Relaxed surfaces of ZnSnO3 (R-3)

Miller indices refer to the conventional cell with roughly a = 5.3 Å, c = 14.1 Å. A slab's termination, or an adsorbate's site, needn't be the most stable one. Unless it was free, the lattice is the bulk crystal's, which may come from another functional.

A (11-20) slab (24 O, 8 Sn and 8 Zn atoms), relaxed in r2SCAN+rVV10 with the first 14 atoms held:
40
Lattice="5.5753 0 0 0.5507 7.6677 0 0 0 24.3165" pbc="T T F"
Zn 4.374 1.039 10.835
Sn 1.316 2.689 10.835
Sn 4.81 4.978 10.835
Zn 1.752 6.628 10.835
O 1.163 4.568 11.605
O 5.222 6.882 11.663
O 2.889 1.934 11.884
O 0.174 1.9 12.433
O 3.967 4.619 12.653
O 2.451 6.934 12.712
Sn 1.747 1.144 13.481
Zn 4.264 2.794 13.481
Zn 1.862 4.873 13.481
Sn 4.379 6.523 13.481
O 0.206 1.946 7.142
O 3.767 4.625 7.443
O 2.42 6.969 7.384
Zn 4.554 2.986 8.102
Sn 1.603 1.117 8.183
Sn 4.215 6.448 8.174
Zn 1.949 4.832 8.305
O 3.629 0.708 8.842
O 2.141 2.994 9.013
O 5.904 5.718 9.11
O 3.21 5.748 9.871
O 0.86 0.764 10.054
O 4.958 3.104 10.087
O 3.68 0.73 14.23
O 2.203 3.07 14.262
O 5.978 5.754 14.446
O 3.284 5.784 15.206
O 0.922 0.84 15.304
O 5.009 3.126 15.475
Zn 1.665 6.67 16.012
Sn 1.46 2.717 16.134
Sn 4.974 5.054 16.143
Zn 4.084 0.848 16.215
O 1.193 4.532 16.933
O 5.422 6.876 16.873
O 2.857 1.888 17.175

A (11-20) slab (36 O, 12 Sn and 12 Zn atoms), relaxed in r2SCAN+rVV10 with the first 22 atoms held:
60
Lattice="5.5753 0 0 0.5507 7.6677 0 0 0 29.6093" pbc="T T F"
O 2.889 1.934 11.884
O 0.174 1.9 12.433
O 3.967 4.619 12.653
O 2.451 6.934 12.712
Sn 1.747 1.144 13.481
Zn 4.264 2.794 13.481
Zn 1.862 4.873 13.481
Sn 4.379 6.523 13.481
O 3.675 0.734 14.251
O 2.159 3.049 14.31
O 5.952 5.768 14.53
O 3.237 5.734 15.079
O 0.904 0.785 15.3
O 4.963 3.1 15.358
Zn 4.374 1.039 16.128
Sn 1.316 2.689 16.128
Sn 4.81 4.978 16.128
Zn 1.752 6.628 16.128
O 1.163 4.568 16.897
O 5.222 6.882 16.956
O 2.889 1.934 17.177
O 0.174 1.9 17.726
O 0.204 2.094 7.137
O 2.352 7.038 7.332
O 3.612 4.628 7.421
Zn 4.477 3.037 8.092
Sn 1.547 1.16 8.159
Sn 4.099 6.436 8.151
Zn 1.839 4.791 8.33
O 3.596 0.709 8.786
O 5.803 5.687 9.045
O 2.143 2.978 9.056
O 3.142 5.773 9.88
O 0.81 0.77 10.029
O 4.927 3.104 10.077
Zn 4.293 1.048 10.677
Sn 4.774 4.985 10.819
Sn 1.281 2.672 10.857
Zn 1.692 6.681 10.904
O 1.13 4.585 11.581
O 5.194 6.889 11.62
O 3.995 4.613 17.989
O 2.484 6.917 18.029
Zn 1.921 4.821 18.706
Sn 1.782 1.162 18.753
Sn 4.415 6.516 18.791
Zn 4.346 2.786 18.932
O 3.711 0.73 19.532
O 2.253 3.064 19.58
O 0.472 5.729 19.729
O 0.92 0.856 20.553
O 3.386 5.815 20.564
O 5.042 3.125 20.823
Zn 1.775 6.711 21.279
Sn 1.516 2.674 21.45
Zn 4.161 0.796 21.517
Sn 5.09 5.065 21.459
O 5.577 6.874 22.188
O 1.262 4.464 22.278
O 2.859 1.74 22.472
